Relaxed point defects in TeSi11Y16 (P-4)

Each is one defect in a periodic cell, named by the atoms that it adds and removes. Nearby atoms may have rearranged, and its site needn't be the most stable one. Unless it was free, the lattice is the bulk crystal's, which may come from another functional.

Si in place of one Te atom (Si23TeY32), relaxed in r2SCAN:
56
Lattice="-8.795 -8.795 0 -8.795 0 8.795 17.59 17.59 -17.59" pbc="T T T"
Y 9.32 9.395 -17.048
Y 14.824 15.978 -15.973
Y 11.558 11.727 -14.772
Si 8.819 10.984 -14.293
Si 6.583 7.689 -13.188
Si 10.999 14.309 -13.203
Y 4.987 4.991 -12.601
Y 12.603 16.997 -12.644
Y 7.177 10.416 -11.564
Y 10.415 11.565 -11.558
Si 7.701 13.195 -10.992
Y 7.179 7.179 -10.416
Y 10.415 14.825 -10.427
Si 4.394 6.601 -9.88
Y 3.842 9.415 -9.524
Y 4.986 12.629 -9.362
Si 2.204 3.286 -8.781
Si 6.581 9.893 -8.781
Y 0.576 0.585 -8.21
Y -0.572 3.828 -8.213
Si 0.024 6.612 -7.691
Y 2.763 5.868 -7.213
Y 6.081 7.139 -7.193
Te 3.303 8.798 -6.594
Si 5.508 13.203 -6.586
Y -2.714 1.66 -5.997
Si 0.023 2.204 -5.486
Y -0.574 4.976 -4.976
Y 0.524 8.2 -4.937
Si -2.214 -1.093 -4.409
Si 2.211 5.512 -4.398
Y -4.954 -0.616 -3.665
Si -4.401 2.199 -3.31
Y -1.616 1.621 -2.774
Y 1.617 2.792 -2.788
Si -1.095 4.4 -2.197
Si 1.098 8.788 -2.189
Y -7.178 -2.786 -1.606
Y -1.618 -1.616 -1.626
Si -4.394 -2.184 -1.083
Y -3.808 3.809 -0.589
Y -4.986 0.599 -0.546
Si -6.583 -5.507 0.003
Si -2.212 1.111 -0.001
Y -9.369 -4.972 0.582
Si -8.772 -2.199 1.092
Y -5.998 -2.744 1.605
Si -5.492 0.002 2.2
Si -3.287 4.392 2.191
Y -11.561 -7.178 2.783
Y -5.997 2.749 2.796
Y -9.367 -3.823 3.819
Y -8.22 -0.58 3.815
Y -12.604 -3.83 4.968
Si -13.189 -6.606 5.484
Si -7.697 0.012 6.59

One Te vacancy (Si22TeY32), relaxed in r2SCAN:
55
Lattice="-8.795 -8.795 0 -8.795 0 8.795 17.59 17.59 -17.59" pbc="T T T"
Y 9.282 9.39 -17.062
Y 14.817 15.936 -15.956
Y 11.523 11.756 -14.884
Si 8.812 10.987 -14.317
Si 6.582 7.658 -13.182
Si 11.017 14.232 -13.195
Y 12.613 16.983 -12.614
Y 7.18 10.428 -11.593
Y 10.427 11.57 -11.598
Si 7.722 13.196 -11.003
Y 7.181 7.184 -10.413
Y 10.425 14.815 -10.427
Si 4.399 6.607 -9.867
Y 3.814 9.422 -9.511
Y 5.002 12.618 -9.355
Si 2.238 3.28 -8.816
Si 6.583 9.878 -8.83
Y 0.566 0.588 -8.217
Y -0.536 3.829 -8.235
Si 0.017 6.609 -7.69
Y 2.757 5.903 -7.199
Y 6.07 7.132 -7.191
Te 3.31 8.827 -6.562
Si 5.483 13.16 -6.551
Y -2.669 1.624 -6.106
Si 0.034 2.197 -5.509
Y -0.589 4.957 -4.978
Y 0.529 8.211 -4.936
Si -2.242 -1.013 -4.407
Si 2.203 5.536 -4.389
Y -3.827 -3.819 -3.8
Y -3.812 4.969 -3.769
Y -4.964 -0.606 -3.612
Y -1.648 1.611 -2.817
Y 1.603 2.772 -2.819
Si -1.18 4.37 -2.206
Si 1.168 8.812 -2.198
Y -1.64 -1.608 -1.629
Y 1.605 5.993 -1.604
Si -4.408 -2.195 -1.062
Y -5.027 0.567 -0.45
Y -3.775 3.84 -0.488
Si -6.594 -5.499 -0.046
Si -2.252 1.123 -0.038
Y -9.365 -4.98 0.576
Si -8.779 -2.201 1.085
Y -6.003 -2.737 1.609
Si -5.509 -0.006 2.246
Si -3.278 4.395 2.238
Y -2.775 1.592 2.771
Y -5.989 2.769 2.785
Y -9.382 -3.82 3.811
Y -8.215 -0.586 3.809
Si -13.194 -6.609 5.481
Si -7.732 0.006 6.581
